Relaxed surfaces of Ba3Fe3N5 (P-1)

Miller indices refer to the conventional cell with roughly a = 5.9 Å, b = 7.9 Å, c = 8.7 Å, alpha = 104.3°, beta = 103.8°, gamma = 104.3°. A slab's termination, or an adsorbate's site, needn't be the most stable one. Unless it was free, the lattice is the bulk crystal's, which may come from another functional.

A (100) slab (24 Ba, 24 Fe and 40 N atoms), relaxed in r2SCAN:
88
Lattice="7.9457 0 0 3.3039 17.3091 0 0 0 24.7586" pbc="T T F"
Ba 3.154 7.476 7.943
Ba 8.779 16.131 7.943
Ba 0.585 1.155 8.097
Ba 6.21 9.809 8.097
Ba 6.456 4.214 8.175
N 6.046 6.9 8.226
Fe 7.813 7.114 8.212
Ba 4.135 12.869 8.175
N 3.725 15.555 8.226
Fe 5.492 15.769 8.212
N 2.971 0.007 8.4
N 5.514 1.44 8.353
N 8.837 5.723 8.439
N 8.596 8.662 8.4
N 3.193 10.095 8.353
N 6.517 14.377 8.439
N 2.515 2.88 8.966
N 8.14 11.535 8.966
Fe 3.808 1.528 9.051
Fe 9.433 10.183 9.051
Fe 1.683 4.403 9.338
Fe 7.307 13.058 9.338
Fe 5.813 7.09 10.108
Fe 3.492 15.744 10.108
Fe 6.03 1.383 10.196
Fe 3.709 10.037 10.196
N 6.934 2.959 10.439
N 4.613 11.613 10.439
N 4.811 8.554 10.486
N 10.436 17.208 10.486
N 4.22 1.492 10.861
N 9.845 10.147 10.861
Ba 4.286 4.245 10.981
Ba 9.91 12.899 10.981
N 1.533 4.71 11.103
Ba 8.976 7.442 11.121
N 7.158 13.365 11.103
Ba 6.655 16.097 11.121
Fe 7.594 4.365 11.388
N 6.489 5.89 11.415
Fe 5.273 13.019 11.388
N 4.168 14.545 11.415
Ba 1.265 1.808 11.574
Ba 6.89 10.463 11.574
Ba 4.822 7.724 13.185
Ba 10.447 16.378 13.185
N 7.544 3.641 13.343
N 5.223 12.296 13.343
Fe 6.44 5.167 13.371
Fe 4.119 13.822 13.371
Ba 5.057 2.09 13.638
Ba 2.737 10.744 13.638
N 4.555 4.821 13.656
N 10.18 13.476 13.656
Ba 1.802 5.287 13.777
Ba 7.427 13.942 13.777
N 1.867 8.039 13.897
N 7.492 16.694 13.897
N 1.276 0.978 14.272
N 7.099 6.573 14.32
N 6.901 9.633 14.272
N 4.778 15.228 14.32
Fe 8.003 8.149 14.563
Fe 5.682 16.803 14.563
Fe 8.22 2.442 14.65
Fe 5.899 11.097 14.65
Fe 4.405 5.129 15.421
Fe 10.03 13.783 15.421
Fe 2.279 8.003 15.707
Fe 7.904 16.658 15.707
N 3.573 6.651 15.793
N 9.198 15.306 15.793
N 5.196 3.809 16.319
N 2.875 12.464 16.319
N 5.437 0.87 16.358
N 8.519 8.092 16.406
N 3.116 9.524 16.358
N 6.198 16.746 16.406
Fe 6.22 2.418 16.547
N 7.987 2.631 16.533
Fe 3.899 11.072 16.547
N 5.666 11.286 16.533
Ba 7.577 5.317 16.584
Ba 5.256 13.972 16.584
Ba 5.502 8.377 16.662
Ba 11.127 17.031 16.662
Ba 2.933 2.055 16.816
Ba 8.558 10.71 16.816

A (100) slab with Ba2 beyond the crystal's formula (50 Ba, 48 Fe and 80 N atoms), relaxed in r2SCAN:
178
Lattice="15.8913 0 0 3.3039 17.3091 0 0 0 28.4797" pbc="T T F"
Ba 2.388 3.904 8.214
N 16.754 5.415 9.636
Ba 11.13 7.479 9.785
Ba 16.695 16.082 9.807
Ba 8.753 16.181 9.783
Ba 8.504 1.115 9.937
Ba 14.28 4.129 9.887
Ba 3.294 7.526 9.882
Ba 14.243 9.644 9.939
Ba 6.279 9.841 9.946
Ba 0.469 1.09 10.031
Ba 6.537 4.202 10.027
Fe 15.885 6.935 10.013
Ba 4.114 12.845 10.024
Ba 12.112 12.806 10.013
N 5.561 1.527 10.12
N 14.098 6.839 10.115
N 6.12 6.924 10.129
Fe 7.872 7.133 10.091
N 3.703 15.518 10.108
N 11.673 15.508 10.086
Fe 5.464 15.743 10.063
Fe 13.434 15.723 10.099
N 13.404 1.376 10.248
N 8.646 8.682 10.194
N 3.177 10.096 10.241
N 11.184 10.089 10.204
N 8.924 5.765 10.321
N 14.469 14.332 10.302
N 6.502 14.363 10.269
N 6.221 17.282 10.298
N 14.205 17.268 10.301
N 16.622 8.497 10.39
N 2.541 3.056 10.563
Fe 3.764 1.592 10.808
N 10.431 2.845 10.835
N 8.176 11.544 10.814
Fe 11.718 1.488 10.947
Fe 9.469 10.19 10.895
N 16.063 11.463 10.858
Fe 17.381 10.137 10.966
Fe 1.568 4.518 11.139
Fe 9.646 4.394 11.209
Fe 15.254 13.01 11.21
Fe 7.315 13.061 11.178
Fe 5.968 1.409 11.99
Fe 5.895 7.125 12.008
Fe 13.78 7.053 11.965
Fe 11.686 10.023 12.042
Fe 3.482 15.727 11.991
Fe 11.419 15.74 11.959
Fe 13.955 1.38 12.078
Fe 3.732 10.043 12.072
N 14.9 2.962 12.215
N 6.888 2.967 12.331
N 12.788 8.533 12.325
N 4.63 11.624 12.286
N 12.546 11.608 12.329
N 10.389 17.211 12.282
N 4.846 8.562 12.356
N 18.365 17.196 12.37
N 4.192 1.499 12.703
N 9.871 10.136 12.694
N 12.155 1.496 12.753
Ba 12.247 4.243 12.835
Ba 4.254 4.295 12.767
N 17.812 10.139 12.763
Ba 9.913 12.906 12.823
Ba 17.864 12.877 12.87
N 7.165 13.381 12.938
Ba 6.684 16.157 12.943
N 9.472 4.684 12.967
N 1.525 4.751 12.986
Ba 9.043 7.44 12.983
N 15.1 13.351 12.966
Ba 14.585 16.086 13.015
Ba 16.884 7.477 13.145
Fe 15.554 4.37 13.202
Fe 5.282 13.036 13.236
Fe 7.579 4.376 13.266
N 6.512 5.921 13.324
N 14.428 5.877 13.288
Fe 13.214 13.021 13.252
N 4.159 14.542 13.3
N 12.108 14.55 13.279
Ba 1.297 1.844 13.43
Ba 9.169 1.812 13.419
Ba 6.896 10.463 13.435
Ba 14.823 10.471 13.451
Ba 10.463 16.371 15.031
Ba 18.39 16.38 15.046
Ba 4.795 7.689 15.051
Ba 12.814 7.722 15.062
N 15.471 3.612 15.157
N 7.555 3.656 15.193
Fe 14.403 5.157 15.215
N 5.236 12.3 15.181
N 13.178 12.292 15.202
Fe 4.113 13.806 15.245
Fe 12.073 13.821 15.229
Ba 5.098 2.056 15.336
Fe 6.429 5.163 15.28
Ba 12.94 2.093 15.498
N 4.567 4.782 15.495
N 12.511 4.849 15.514
Ba 2.711 10.685 15.538
Ba 10.702 10.757 15.467
N 10.187 13.491 15.515
N 18.121 13.461 15.543
Ba 9.735 5.29 15.646
Ba 7.422 13.965 15.611
Ba 1.837 5.238 15.715
N 9.828 8.037 15.728
Ba 15.373 13.936 15.659
N 7.474 16.703 15.719
N 1.9 8.035 15.778
N 15.415 16.707 15.787
N 1.246 0.971 16.125
N 15.095 6.566 16.15
N 6.921 9.646 16.111
N 9.195 1.001 16.156
N 14.897 9.631 16.199
N 4.765 15.218 16.195
N 12.741 15.234 16.152
N 7.083 6.57 16.266
Fe 8.027 8.153 16.403
Fe 5.663 16.799 16.409
Fe 13.6 16.819 16.439
Fe 16.087 2.408 16.473
Fe 8.203 2.48 16.516
Fe 16.014 8.124 16.491
Fe 5.913 11.115 16.491
Fe 13.867 11.102 16.523
Fe 4.524 5.015 17.343
Fe 12.337 5.139 17.272
Fe 10.033 13.832 17.271
Fe 17.971 13.781 17.303
Fe 10.265 8.045 17.534
Fe 7.906 16.705 17.515
N 11.552 6.688 17.647
N 9.223 15.379 17.623
Fe 15.818 16.652 17.586
Fe 2.328 7.941 17.673
N 17.11 15.298 17.667
N 3.55 6.477 17.918
N 5.361 1.036 18.091
N 13.058 3.768 18.16
N 8.578 8.157 18.233
N 3.174 9.56 18.184
N 11.081 9.574 18.181
N 2.893 12.479 18.212
N 10.817 12.51 18.179
N 6.218 16.746 18.24
N 13.336 0.851 18.287
N 14.103 16.753 18.278
Fe 14.11 2.4 18.39
N 15.863 2.609 18.352
N 7.884 2.695 18.366
N 16.422 8.006 18.361
Ba 5.622 8.443 18.45
Fe 3.931 11.099 18.418
Fe 11.852 11.119 18.382
N 5.692 11.324 18.374
N 13.613 11.334 18.395
Fe 6.097 2.598 18.468
Ba 15.445 5.331 18.453
Ba 13.479 8.419 18.544
Ba 5.281 13.997 18.457
Ba 13.175 14.037 18.468
Ba 19.008 17.001 18.535
Ba 11.043 17.198 18.542
Ba 2.797 2.007 18.599
Ba 7.702 5.404 18.594
Ba 10.853 2.053 18.696
Ba 16.534 10.661 18.698
Ba 8.591 10.76 18.674
N 5.228 4.118 18.845
Ba 3.703 5.628 20.267

A (100) slab with Ba2 beyond the crystal's formula (26 Ba, 24 Fe and 40 N atoms), relaxed in r2SCAN:
90
Lattice="7.9457 0 0 3.3039 17.3091 0 0 0 28.4797" pbc="T T F"
Ba 2.438 3.786 8.203
N 1.073 5.41 9.577
Ba 8.717 16.116 9.799
Ba 6.405 4.076 9.878
Ba 3.255 7.508 9.855
Ba 0.389 1.037 9.998
Ba 6.397 9.592 9.973
Ba 4.11 12.711 9.988
N 5.437 1.448 10.119
Fe 7.984 6.818 10.138
N 3.713 15.484 10.073
Fe 5.443 15.676 10.064
N 6.125 6.757 10.228
N 3.225 10.083 10.248
N 6.475 14.305 10.226
N 6.15 17.198 10.289
N 8.716 8.472 10.493
N 2.444 2.995 10.603
Fe 3.67 1.54 10.85
N 8.165 11.465 10.862
Fe 9.472 10.089 10.994
Fe 1.548 4.51 11.108
Fe 7.319 13.005 11.176
Fe 5.896 1.373 11.992
Fe 5.856 7.067 12.014
Fe 3.483 15.722 11.96
Fe 3.778 10.034 12.075
N 6.85 2.945 12.269
N 4.625 11.641 12.299
N 10.298 17.136 12.259
N 4.938 8.574 12.387
N 4.113 1.487 12.717
Ba 4.239 4.296 12.769
N 1.978 10.122 12.781
N 1.513 4.737 12.946
Ba 9.924 12.874 12.852
N 7.165 13.376 12.935
Ba 6.663 16.146 12.985
Fe 7.57 4.38 13.195
Ba 8.964 7.495 13.2
Fe 5.281 13.053 13.229
N 6.461 5.906 13.343
N 4.153 14.555 13.299
Ba 1.234 1.851 13.399
Ba 6.884 10.491 13.46
Ba 10.458 16.353 15.02
N 7.575 3.629 15.135
Ba 4.857 7.684 15.08
N 5.243 12.289 15.179
Fe 4.115 13.791 15.249
Ba 5.073 2.039 15.279
Fe 6.466 5.154 15.284
N 4.578 4.797 15.532
Ba 2.733 10.698 15.496
N 10.177 13.468 15.545
Ba 7.418 13.969 15.628
Ba 1.852 5.239 15.711
N 7.419 16.722 15.699
N 1.977 8.048 15.763
N 1.154 0.961 16.092
N 7.186 6.589 16.211
N 7.041 9.707 16.22
N 4.773 15.203 16.178
Fe 5.619 16.81 16.404
Fe 8.181 2.467 16.465
Fe 8.139 8.161 16.488
Fe 5.912 11.121 16.519
Fe 10.022 13.838 17.303
Fe 4.542 5.024 17.371
Fe 7.87 16.755 17.485
Fe 2.42 7.994 17.631
N 9.178 15.379 17.617
N 3.646 6.539 17.876
N 5.321 1.062 17.988
N 3.243 9.644 18.191
N 6.171 16.761 18.232
Fe 6.053 2.716 18.341
N 7.912 2.777 18.252
N 2.919 12.538 18.253
N 8.598 8.087 18.36
Fe 3.952 11.167 18.417
N 5.682 11.36 18.406
Ba 5.701 8.497 18.481
Ba 5.283 14.132 18.491
Ba 10.944 17.253 18.507
Ba 2.837 2.026 18.625
Ba 7.631 5.458 18.602
Ba 8.623 10.727 18.682
N 5.019 4.124 18.902
Ba 3.654 5.747 20.276

A (100) slab with Ba3FeN3 beyond the crystal's formula (48 Ba, 46 Fe and 78 N atoms), relaxed in r2SCAN:
172
Lattice="15.8913 0 0 3.3039 17.3091 0 0 0 24.7586" pbc="T T F"
Ba 8.551 16.027 7.784
Ba 3.212 7.388 7.928
Ba 11.092 7.478 7.894
Ba 14.205 9.762 7.894
Ba 11.958 12.784 8.036
Fe 15.812 7.088 8.136
Ba 6.216 9.728 8.078
Ba 4.051 12.788 8.129
Ba 16.769 16.215 8.134
Ba 8.706 0.67 8.186
Ba 0.712 1.202 8.166
Ba 6.559 4.001 8.193
Ba 14.439 4.22 8.162
N 6.07 6.784 8.249
N 14.036 6.893 8.16
Fe 7.828 7.021 8.218
N 16.584 8.634 8.251
N 3.229 10.03 8.31
N 11.13 10.136 8.252
N 3.637 15.49 8.25
Fe 5.398 15.686 8.278
N 5.685 1.315 8.407
N 13.353 1.556 8.42
N 8.917 5.674 8.446
N 16.803 5.689 8.427
N 8.61 8.587 8.385
N 6.429 14.274 8.37
N 6.247 17.194 8.592
N 16.095 11.428 8.842
N 10.898 15.055 8.762
N 2.655 2.92 8.947
Fe 17.396 10.149 8.943
N 14.357 17.275 8.897
N 10.372 2.73 9.006
Fe 9.424 10.146 9.014
N 8.089 11.472 8.962
Fe 3.9 1.431 9.118
Fe 11.741 1.507 9.213
Fe 1.748 4.386 9.313
Fe 7.226 12.989 9.321
Fe 9.631 4.323 9.358
Fe 15.22 12.862 9.371
Fe 13.79 7.108 10.032
Fe 5.831 7.045 10.121
Fe 11.706 10.074 10.073
Fe 3.478 15.721 10.137
Fe 14.004 1.404 10.224
Fe 3.696 10.004 10.168
Fe 6.099 1.313 10.254
N 12.601 11.694 10.297
Fe 11.274 15.638 10.3
N 14.98 2.927 10.4
N 12.825 8.606 10.383
N 4.55 11.606 10.449
N 4.832 8.53 10.466
N 18.315 17.162 10.462
N 6.914 2.931 10.566
N 10.8 17.255 10.635
N 9.907 10.123 10.791
N 17.763 10.121 10.791
Ba 9.868 12.895 10.91
N 4.34 1.359 10.985
N 12.2 1.555 10.954
Ba 4.319 4.187 10.99
Ba 12.249 4.294 10.975
Ba 17.84 12.902 10.992
N 15.056 13.546 11.03
N 1.574 4.689 11.092
N 9.477 4.673 11.126
Ba 8.981 7.409 11.091
Ba 16.954 7.428 11.074
N 7.139 13.345 11.084
Ba 6.646 16.099 11.196
Fe 15.577 4.36 11.348
N 14.447 5.878 11.324
Fe 13.235 13.06 11.335
Ba 14.481 16.176 11.265
Ba 14.856 10.384 11.423
Fe 5.249 13.013 11.372
Fe 7.584 4.357 11.451
N 6.491 5.881 11.471
N 4.149 14.542 11.451
N 12.038 14.585 11.539
Ba 1.332 1.828 11.615
Ba 6.863 10.449 11.562
Ba 9.249 1.859 11.65
Ba 12.731 7.672 13.115
Ba 4.758 7.704 13.15
N 13.248 12.256 13.227
Ba 18.422 16.391 13.203
N 15.491 3.651 13.295
Fe 14.397 5.174 13.315
N 5.244 12.298 13.314
Ba 10.429 16.457 13.343
N 7.534 3.655 13.442
Fe 6.404 5.172 13.418
Fe 4.145 13.827 13.393
Fe 12.05 13.781 13.431
Ba 10.805 10.665 13.501
N 12.505 4.858 13.64
Ba 2.747 10.742 13.569
Ba 5.027 2.104 13.691
Ba 13.002 2.122 13.675
N 4.515 4.843 13.674
N 10.229 13.294 13.735
N 18.146 13.496 13.681
Ba 9.732 5.238 13.791
Ba 1.771 5.346 13.776
N 9.781 7.977 13.811
N 1.75 8.173 13.78
Ba 7.445 13.939 13.774
Ba 15.417 13.946 13.856
N 7.522 16.72 13.974
N 15.377 16.718 13.975
N 14.484 9.585 14.131
N 15.067 6.601 14.2
N 1.257 1.001 14.3
N 6.97 9.679 14.304
N 4.844 15.235 14.315
N 9.156 0.926 14.383
N 7 6.605 14.367
Fe 7.977 8.128 14.542
Fe 15.882 8.219 14.512
Fe 14.012 11.203 14.466
N 12.683 15.147 14.47
Fe 16.151 2.487 14.645
Fe 5.916 11.119 14.628
Fe 5.698 16.837 14.597
Fe 8.191 2.424 14.734
Fe 13.578 16.767 14.693
Fe 12.351 5.209 15.409
Fe 18.059 13.852 15.444
Fe 10.066 13.979 15.394
Fe 4.341 5.145 15.452
Fe 10.24 8.025 15.552
Fe 2.189 8.101 15.647
N 3.435 6.612 15.818
N 11.608 6.802 15.76
N 17.195 15.368 15.803
Fe 7.888 16.692 15.822
Fe 15.861 16.694 15.752
N 10.929 9.566 15.869
N 9.189 15.412 15.923
N 14.39 11.787 16.002
N 3.147 9.647 16.173
N 5.178 3.843 16.339
N 13.066 3.859 16.321
N 8.627 7.976 16.345
N 13.372 0.944 16.38
N 16.297 8.217 16.359
N 2.965 12.567 16.395
N 5.397 0.897 16.514
Fe 14.154 2.51 16.548
N 15.912 2.747 16.517
Fe 3.996 11.155 16.487
N 5.757 11.35 16.515
N 14.154 16.706 16.513
N 6.165 16.811 16.455
Fe 6.169 2.444 16.63
N 7.944 2.639 16.606
Ba 7.542 5.312 16.604
Ba 15.424 5.53 16.573
Ba 5.378 8.329 16.6
Ba 13.276 8.86 16.58
Ba 8.516 10.627 16.631
Ba 5.343 14.053 16.636
Ba 13.328 14.057 16.73
Ba 19.068 17.113 16.687
Ba 2.878 2.144 16.838
Ba 10.89 2.054 16.871
Ba 11.08 17.078 16.872
Ba 16.734 10.814 16.982

A (100) slab with N2 beyond the crystal's formula (48 Ba, 48 Fe and 82 N atoms), relaxed in r2SCAN:
178
Lattice="15.8913 0 0 3.3039 17.3091 0 0 0 28.5213" pbc="T T F"
N 5.77 15.988 8.153
Fe 5.605 15.777 9.695
Ba 8.779 16.163 9.729
Ba 3.159 7.486 9.808
Ba 16.695 16.159 9.811
Ba 0.673 1.077 9.936
Ba 11.096 7.488 9.854
Ba 8.553 1.178 9.987
Ba 6.206 9.833 9.982
Ba 14.156 9.802 9.982
Ba 6.433 4.218 10.052
Ba 14.441 4.189 10.056
N 6.038 6.916 10.112
N 14.008 6.887 10.114
Fe 7.804 7.126 10.114
Fe 15.771 7.111 10.097
Ba 4.163 12.928 10.082
Ba 12.078 12.865 10.067
N 11.661 15.559 10.103
Fe 13.429 15.771 10.098
N 5.482 1.438 10.244
N 13.481 1.445 10.229
N 3.197 10.106 10.234
N 3.858 15.61 10.206
N 10.924 0.006 10.282
N 8.828 5.732 10.333
N 16.809 5.731 10.327
N 8.576 8.677 10.323
N 16.546 8.667 10.265
N 11.121 10.11 10.254
N 6.534 14.364 10.289
N 14.469 14.391 10.326
N 6.251 17.213 10.579
N 2.554 2.89 10.844
N 10.479 2.897 10.845
N 16.077 11.537 10.843
Fe 11.768 1.534 10.933
Fe 17.378 10.19 10.924
N 8.148 11.559 10.875
Fe 3.801 1.487 11.006
Fe 9.415 10.206 10.96
Fe 1.701 4.401 11.218
Fe 9.63 4.414 11.222
Fe 7.296 13.086 11.234
Fe 15.254 13.064 11.219
Fe 5.802 7.094 11.996
Fe 13.776 7.084 11.995
Fe 3.485 15.735 11.998
Fe 11.436 15.745 11.985
Fe 6.044 1.381 12.078
Fe 13.994 1.377 12.067
Fe 3.702 10.039 12.078
Fe 11.655 10.031 12.09
N 6.948 2.966 12.294
N 14.881 2.953 12.344
N 4.621 11.603 12.326
N 12.568 11.603 12.331
N 4.787 8.546 12.377
N 12.756 8.54 12.358
N 10.484 17.234 12.376
N 18.385 17.178 12.384
N 12.182 1.485 12.735
N 17.785 10.151 12.735
N 4.25 1.487 12.79
N 9.849 10.139 12.774
Ba 4.292 4.246 12.87
Ba 12.24 4.248 12.856
Ba 9.914 12.892 12.871
Ba 17.849 12.886 12.868
N 1.537 4.692 12.988
N 9.484 4.715 12.99
Ba 8.969 7.442 13.022
Ba 16.95 7.44 12.993
N 7.173 13.303 13.006
N 15.105 13.362 12.984
Ba 6.647 16.058 12.963
Ba 14.599 16.099 13.006
Fe 7.597 4.367 13.26
Fe 15.544 4.362 13.281
N 6.489 5.89 13.292
N 14.448 5.894 13.313
Fe 5.275 12.993 13.286
Fe 13.221 13.014 13.275
N 4.174 14.539 13.278
N 12.113 14.54 13.292
Ba 1.274 1.798 13.439
Ba 6.91 10.447 13.449
Ba 9.217 1.816 13.465
Ba 14.843 10.455 13.46
Ba 4.816 7.733 15.088
Ba 12.766 7.715 15.062
Ba 10.444 16.386 15.067
Ba 18.376 16.394 15.077
N 7.535 3.638 15.213
N 15.493 3.641 15.235
Fe 6.438 5.169 15.246
N 5.222 12.301 15.249
N 13.173 12.301 15.235
Fe 4.121 13.847 15.241
Fe 14.385 5.165 15.266
Fe 12.065 13.826 15.252
Ba 5.032 2.091 15.534
Ba 13.013 2.09 15.505
N 4.554 4.839 15.539
N 12.498 4.816 15.537
Ba 10.688 10.742 15.52
N 10.182 13.478 15.543
N 18.113 13.538 15.52
Ba 2.748 10.783 15.565
Ba 1.799 5.285 15.658
Ba 9.743 5.283 15.671
N 1.841 8.045 15.737
Ba 15.372 13.949 15.656
Ba 7.438 13.954 15.659
N 9.8 8.047 15.791
N 7.501 16.69 15.792
N 15.437 16.702 15.753
N 1.304 0.986 16.15
N 6.901 9.663 16.143
N 9.227 0.991 16.169
N 7.101 6.578 16.183
N 15.035 6.565 16.233
N 14.802 9.606 16.151
N 4.774 15.238 16.201
N 12.719 15.237 16.196
Fe 15.939 8.15 16.449
Fe 5.693 16.802 16.449
Fe 13.632 16.809 16.437
Fe 8.207 2.447 16.532
Fe 16.18 2.437 16.531
Fe 7.988 8.154 16.46
Fe 5.909 11.106 16.529
Fe 13.85 11.095 16.541
Fe 4.39 5.13 17.309
Fe 12.352 5.118 17.305
Fe 10.032 13.777 17.308
Fe 17.99 13.755 17.292
Fe 2.29 8.044 17.521
Fe 10.214 7.998 17.593
Fe 15.871 16.635 17.567
Fe 7.908 16.65 17.603
N 3.536 6.641 17.683
N 11.504 6.634 17.682
N 9.209 15.303 17.684
N 17.138 15.281 17.652
N 3.145 9.626 17.947
N 13.406 0.854 18.204
N 5.173 3.8 18.199
N 13.155 3.799 18.194
N 11.059 9.525 18.244
N 10.817 12.45 18.201
N 2.86 12.476 18.236
N 5.436 0.865 18.262
N 8.502 8.087 18.297
N 16.501 8.093 18.282
N 5.537 11.231 18.321
N 6.198 16.734 18.293
N 14.165 16.73 18.272
Fe 6.211 2.42 18.43
Fe 14.179 2.405 18.413
N 7.975 2.644 18.413
N 15.944 2.616 18.415
Fe 11.858 11.069 18.428
N 13.625 11.282 18.424
Ba 5.232 13.913 18.445
Ba 7.541 5.342 18.471
Ba 15.549 5.313 18.475
Ba 13.429 8.353 18.539
Ba 13.208 13.975 18.46
Ba 11.131 17.038 18.545
Ba 19.08 17.007 18.545
Ba 5.419 8.454 18.591
Ba 2.932 2.045 18.718
Ba 10.886 2.044 18.673
Ba 8.591 10.681 18.715
Ba 16.507 10.677 18.798
Fe 3.789 11.063 18.831
N 3.624 10.852 20.373

A (100) slab with Ba2N2 beyond the crystal's formula (50 Ba, 48 Fe and 82 N atoms), relaxed in r2SCAN:
180
Lattice="15.8913 0 0 3.3039 17.3091 0 0 0 28.911" pbc="T T F"
Ba 3.684 1.845 8.473
N 6.047 16.82 8.689
Ba 3.179 7.511 9.945
Ba 11.107 7.527 10.041
Ba 16.666 16.134 10.026
Fe 5.59 15.977 10.083
Ba 8.813 16.053 10.147
Ba 8.483 1.185 10.189
Fe 15.769 7.137 10.212
Ba 14.139 9.819 10.152
Ba 6.202 9.897 10.151
Ba 4.184 13.009 10.22
Ba 0.43 1.072 10.279
Ba 14.418 4.224 10.278
Ba 6.517 4.321 10.28
N 14.006 6.914 10.304
N 6.065 6.99 10.304
Fe 7.827 7.202 10.309
N 16.543 8.696 10.336
Ba 12.074 12.87 10.261
N 11.645 15.543 10.323
N 3.801 15.62 10.328
Fe 13.404 15.785 10.305
N 5.356 1.408 10.378
N 3.205 10.121 10.356
N 11.123 10.144 10.438
N 10.876 0.028 10.475
N 13.414 1.44 10.45
N 16.8 5.757 10.486
N 8.579 8.758 10.464
N 6.478 14.449 10.48
N 14.446 14.407 10.526
N 8.861 5.82 10.577
N 2.585 2.929 10.836
N 10.427 2.914 11.039
Fe 17.373 10.212 11.024
N 8.154 11.639 11.038
N 16.061 11.553 10.977
Fe 11.708 1.548 11.131
Fe 9.415 10.265 11.131
Fe 1.711 4.409 11.316
N 5.978 17.252 11.272
Fe 3.72 1.501 11.419
Fe 9.626 4.449 11.431
Fe 15.232 13.063 11.394
Fe 7.283 13.155 11.421
Fe 5.809 7.138 12.188
Fe 13.772 7.091 12.186
Fe 3.692 10.068 12.202
Fe 3.454 15.719 12.183
Fe 11.442 15.757 12.211
Fe 5.998 1.405 12.285
Fe 13.906 1.359 12.309
Fe 11.644 10.041 12.28
N 14.864 2.909 12.541
N 6.949 2.972 12.473
N 12.723 8.531 12.546
N 4.595 11.634 12.488
N 12.569 11.603 12.526
N 4.769 8.579 12.557
N 18.258 17.124 12.573
N 10.432 17.229 12.559
N 17.76 10.167 12.824
N 9.831 10.172 12.946
N 12.101 1.508 12.95
Ba 17.843 12.926 12.999
Ba 4.29 4.274 13.083
Ba 12.231 4.258 13.057
N 1.538 4.618 13.098
Ba 16.978 7.417 13.103
Ba 9.906 12.912 13.075
N 4.279 1.547 13.191
N 9.474 4.716 13.201
Ba 8.989 7.457 13.205
N 7.159 13.335 13.196
N 15.102 13.348 13.166
Ba 14.608 16.099 13.21
Ba 6.653 16.059 13.384
Fe 15.546 4.325 13.464
Fe 7.582 4.369 13.472
N 6.484 5.911 13.485
N 14.466 5.878 13.486
Fe 5.264 13.01 13.465
Fe 13.219 13.013 13.468
N 12.119 14.544 13.503
N 4.169 14.552 13.495
Ba 14.848 10.443 13.633
Ba 6.904 10.475 13.629
Ba 1.273 1.755 13.664
Ba 9.206 1.815 13.651
Ba 12.778 7.718 15.267
Ba 4.82 7.783 15.258
Ba 10.437 16.397 15.281
Ba 18.382 16.365 15.285
N 15.5 3.624 15.435
N 7.517 3.657 15.436
Fe 14.402 5.165 15.45
N 5.223 12.285 15.416
N 13.165 12.296 15.411
Fe 4.13 13.828 15.447
Fe 12.066 13.827 15.447
Fe 6.437 5.211 15.456
Ba 2.734 10.782 15.527
Ba 12.995 2.076 15.712
N 12.51 4.816 15.718
N 1.814 7.984 15.725
Ba 10.676 10.742 15.706
N 10.183 13.493 15.748
N 18.125 13.507 15.718
Ba 5.008 2.116 15.814
N 4.554 4.915 15.823
Ba 1.801 5.259 15.839
Ba 15.378 13.929 15.84
Ba 9.753 5.274 15.861
Ba 7.441 13.915 15.915
N 9.883 8.022 15.968
N 15.454 16.669 15.97
N 7.524 16.675 16.09
N 7.035 9.72 16.343
N 1.315 0.95 16.359
N 9.257 0.999 16.371
N 7.118 6.626 16.38
N 14.862 9.617 16.357
N 4.801 15.204 16.423
N 12.717 15.237 16.389
N 15.033 6.563 16.452
Fe 15.988 8.129 16.633
Fe 8.078 8.174 16.61
Fe 13.641 16.799 16.636
Fe 8.212 2.441 16.733
Fe 16.173 2.395 16.731
Fe 5.937 11.118 16.729
Fe 13.845 11.085 16.704
Fe 5.701 16.771 16.712
Fe 12.357 5.084 17.488
Fe 2.377 8.036 17.497
Fe 18.002 13.684 17.493
Fe 10.053 13.778 17.52
Fe 4.381 5.124 17.605
N 3.441 9.588 17.623
Fe 10.276 7.984 17.788
Fe 15.87 16.575 17.784
N 11.557 6.619 17.88
N 17.131 15.199 17.878
N 9.223 15.288 17.937
Fe 7.911 16.63 17.889
N 3.506 6.603 18.086
N 13.122 3.712 18.343
N 13.403 0.774 18.449
N 5.182 3.775 18.435
N 11.109 9.503 18.443
N 2.916 12.386 18.432
N 10.84 12.433 18.386
N 8.57 8.093 18.468
N 16.634 8.13 18.54
N 14.162 16.696 18.478
N 5.437 0.836 18.577
Fe 14.156 2.33 18.608
N 15.918 2.543 18.615
N 7.977 2.616 18.615
Ba 15.466 5.211 18.644
Ba 7.567 5.306 18.638
Ba 5.662 8.455 18.649
Fe 11.881 11.055 18.61
N 5.597 11.223 18.587
N 13.641 11.299 18.592
N 6.188 16.718 18.558
Fe 6.213 2.394 18.706
Ba 13.502 8.348 18.728
Ba 5.208 13.831 18.695
Ba 13.211 13.971 18.655
Ba 16.471 10.79 18.77
Fe 3.811 10.859 18.822
Ba 19.083 16.944 18.765
Ba 11.146 17.021 18.762
Ba 10.876 2.003 18.878
Ba 8.617 10.709 18.885
Ba 2.913 2.02 18.973
N 3.367 10.005 20.212
Ba 2.405 7.678 20.446
